Relaxed structures from a DFT study of the gas-phase protolysis AlH(CH3)2 + N2H4 → Al(NH2NH)(CH3)2 + H2

They can include metastable forms and fragments. Learned potentials proposed many of the starting structures.

A free molecule (1 Al, 2 C, 9 H and 2 N atoms, singlet), relaxed in ωB97X-D3(BJ):
14
pbc="F F F"
Al 0.091 -0.211 0.115
C 1.404 -0.122 -1.337
H 0.95 -0.354 -2.317
H 2.212 -0.86 -1.186
H 1.889 0.866 -1.421
C -1.153 -1.705 0.294
H -1.64 -1.955 -0.664
H -0.629 -2.618 0.628
H -1.945 -1.501 1.033
N 0.216 0.956 1.535
H 0.934 1.594 1.85
N -0.628 1.612 0.518
H -1.516 1.906 0.908
H -0.185 2.393 0.046
